Relaxed structures: P-6m2 NbN(10-12) on I-42m Cu2ZnSiTe4(001)

2 cells of NbN(10-12) on 1 of Cu2ZnSiTe4(001), with [10-1-1] along [100]; the film is strained by +1.6% and +0.9% in the plane and −0.5% along its normal. The learned potential PET-MAD placed the film on the substrate, for up to three pairs of terminations. DFT then relaxed up to 6 Å on each side of the interface, with the rest of the substrate held and the rest of the film rigid, and the same atoms of each slab alone.

The interface (8 Cu, 20 N, 20 Nb, 4 Si, 16 Te and 4 Zn atoms), relaxed in r2SCAN+rVV10:
72
Lattice="5.952 0 0 0 5.952 0 0 0 48" pbc="T T F"
Cu 2.96 0.035 6.647
Te 4.754 1.608 6.783
Te 1.218 4.357 6.783
Zn 2.974 2.969 8.285
Si 5.948 5.951 8.357
Te 1.46 1.437 9.885
Te 4.487 4.514 9.882
Cu 2.976 0 11.312
Cu 0 2.976 11.312
Te 4.416 1.536 12.737
Te 1.536 4.416 12.737
Zn 0 0 14.273
Si 2.976 2.976 14.273
Te 1.536 1.536 15.809
Te 4.416 4.416 15.809
Cu 2.976 0 17.235
Cu 0 2.976 17.235
Te 4.512 1.44 18.66
Te 1.44 4.512 18.66
Si 0 0 20.196
Zn 2.976 2.976 20.196
Te 1.44 1.44 21.732
Te 4.512 4.512 21.732
Cu 2.976 0 23.157
Cu 0 2.976 23.157
Te 4.364 1.543 24.504
Te 1.653 4.361 24.63
Zn 5.918 5.901 25.84
Si 3.269 3.055 26.331
Te 1.183 1.883 27.28
Cu 4.558 3.16 28.295
Te 4.399 5.901 28.256
Nb 1.992 0.107 29.563
Nb 2.081 3.209 29.589
N 0.724 1.655 30.507
N 0.777 4.603 30.516
Nb 4.516 1.649 30.68
Nb 4.504 4.576 30.73
N 3 0.152 31.515
N 3.002 3.117 31.554
Nb 0.779 0.151 32.046
Nb 0.785 3.114 32.045
N 5.251 1.629 32.838
N 5.25 4.606 32.849
Nb 3.065 1.63 33.226
Nb 3.065 4.609 33.237
N 1.595 0.145 34.075
N 1.591 3.118 34.08
Nb 5.303 0.144 34.505
Nb 5.301 3.118 34.508
N 3.844 1.632 35.325
N 3.844 4.608 35.325
Nb 1.621 1.631 35.739
Nb 1.621 4.607 35.739
N 0.164 0.144 36.54
N 0.164 3.12 36.54
Nb 3.867 0.143 36.998
Nb 3.867 3.119 36.998
N 2.416 1.632 37.849
N 2.416 4.608 37.849
Nb 0.208 1.631 38.201
Nb 0.208 4.607 38.201
N 4.695 0.144 38.959
N 4.695 3.12 38.959
Nb 2.396 0.145 39.596
Nb 2.396 3.121 39.596
N 0.96 1.628 40.192
N 0.96 4.604 40.192
Nb 4.79 1.629 40.675
Nb 4.79 4.605 40.675
N 3.779 0.141 41.397
N 3.779 3.117 41.397

The strained slab of P-6m2 NbN(10-12) alone (20 N and 20 Nb atoms), relaxed in r2SCAN+rVV10:
40
Lattice="5.952 0 0 0 5.952 0 0 0 25.6" pbc="T T F"
Nb 2.205 0.116 6.916
Nb 2.205 3.092 6.916
N 0.746 1.604 7.729
N 0.746 4.58 7.729
Nb 4.489 1.604 8.001
Nb 4.489 4.58 8.001
N 2.986 0.116 8.863
N 2.986 3.092 8.863
Nb 0.772 0.116 9.303
Nb 0.772 3.092 9.303
N 5.239 1.604 10.119
N 5.239 4.58 10.119
Nb 3.052 1.604 10.529
Nb 3.052 4.58 10.529
N 1.58 0.115 11.364
N 1.58 3.091 11.364
Nb 5.296 0.116 11.786
Nb 5.296 3.092 11.786
N 3.833 1.605 12.611
N 3.833 4.581 12.611
Nb 1.61 1.603 13.025
Nb 1.61 4.579 13.025
N 0.153 0.116 13.826
N 0.153 3.092 13.826
Nb 3.855 0.115 14.283
Nb 3.855 3.091 14.283
N 2.405 1.604 15.134
N 2.405 4.58 15.134
Nb 0.197 1.603 15.486
Nb 0.197 4.579 15.486
N 4.684 0.116 16.245
N 4.684 3.092 16.245
Nb 2.385 0.118 16.881
Nb 2.385 3.094 16.881
N 0.949 1.601 17.477
N 0.949 4.577 17.477
Nb 4.778 1.601 17.96
Nb 4.778 4.577 17.96
N 3.768 0.113 18.683
N 3.768 3.089 18.683

The interface (8 Cu, 20 N, 20 Nb, 4 Si, 16 Te and 4 Zn atoms), relaxed in r2SCAN+rVV10:
72
Lattice="5.952 0 0 0 5.952 0 0 0 48" pbc="T T F"
Cu 2.96 0.035 6.588
Te 4.754 1.608 6.724
Te 1.218 4.357 6.725
Zn 2.974 2.969 8.226
Si 5.948 5.951 8.298
Te 1.46 1.437 9.826
Te 4.487 4.514 9.823
Cu 2.976 0 11.253
Cu 0 2.976 11.253
Te 4.416 1.536 12.678
Te 1.536 4.416 12.678
Zn 0 0 14.214
Si 2.976 2.976 14.214
Te 1.536 1.536 15.751
Te 4.416 4.416 15.751
Cu 2.976 0 17.176
Cu 0 2.976 17.176
Te 4.512 1.44 18.601
Te 1.44 4.512 18.601
Si 0 0 20.137
Zn 2.976 2.976 20.137
Te 1.44 1.44 21.673
Te 4.512 4.512 21.673
Cu 2.976 0 23.099
Cu 0 2.976 23.099
Te 4.456 1.514 24.531
Te 1.493 4.43 24.505
Si 2.956 2.976 25.996
Zn 0.141 0.102 26.148
Te 4.316 4.506 27.479
Te 1.711 1.587 27.738
Cu 5.603 2.744 28.724
N 5.518 1.273 29.999
N 5.695 4.261 30.115
Nb 3.6 1.32 30.303
Nb 3.692 4.234 30.351
N 2.24 5.751 31.229
N 2.25 2.787 31.263
Nb 5.922 2.789 31.521
Nb 5.94 5.771 31.471
N 4.438 1.298 32.392
N 4.453 4.272 32.401
Nb 2.245 1.29 32.795
Nb 2.246 4.274 32.797
N 0.76 2.784 33.629
N 0.759 5.761 33.619
Nb 4.51 2.78 34.038
Nb 4.515 5.763 34.028
N 3.035 1.294 34.867
N 3.036 4.273 34.869
Nb 0.811 1.295 35.277
Nb 0.811 4.271 35.277
N 5.295 2.784 36.108
N 5.295 5.76 36.108
Nb 3.08 2.784 36.52
Nb 3.08 5.76 36.52
N 1.612 1.296 37.335
N 1.612 4.272 37.335
Nb 5.32 1.295 37.787
Nb 5.32 4.271 37.787
N 3.877 2.784 38.615
N 3.877 5.76 38.615
Nb 1.639 2.784 39.002
Nb 1.639 5.76 39.002
N 0.165 1.296 39.819
N 0.165 4.272 39.819
Nb 3.869 1.297 40.342
Nb 3.869 4.273 40.342
N 2.446 2.782 40.986
N 2.446 5.758 40.986
Nb 0.458 2.786 41.447
Nb 0.458 5.762 41.447

The strained slab of P-6m2 NbN(10-12) alone (20 N and 20 Nb atoms), relaxed in r2SCAN+rVV10:
40
Lattice="5.952 0 0 0 5.952 0 0 0 25.6" pbc="T T F"
N 5.471 1.267 7.08
N 5.471 4.243 7.08
Nb 3.624 1.267 7.414
Nb 3.624 4.243 7.414
N 2.185 2.755 8.323
N 2.184 5.731 8.323
Nb 5.92 2.755 8.526
Nb 5.92 5.731 8.526
N 4.413 1.267 9.453
N 4.413 4.243 9.453
Nb 2.198 1.267 9.866
Nb 2.198 4.243 9.866
N 0.716 2.755 10.684
N 0.716 5.731 10.684
Nb 4.477 2.755 11.084
Nb 4.477 5.731 11.084
N 3 1.267 11.933
N 3 4.243 11.933
Nb 0.773 1.267 12.336
Nb 0.773 4.243 12.336
N 5.256 2.756 13.167
N 5.256 5.732 13.167
Nb 3.042 2.755 13.579
Nb 3.042 5.731 13.579
N 1.574 1.268 14.394
N 1.574 4.244 14.394
Nb 5.282 1.267 14.846
Nb 5.282 4.243 14.846
N 3.839 2.756 15.674
N 3.839 5.732 15.674
Nb 1.601 2.756 16.061
Nb 1.601 5.732 16.061
N 0.127 1.268 16.877
N 0.127 4.244 16.877
Nb 3.831 1.269 17.401
Nb 3.831 4.245 17.401
N 2.408 2.754 18.045
N 2.408 5.73 18.045
Nb 0.42 2.758 18.506
Nb 0.42 5.734 18.506
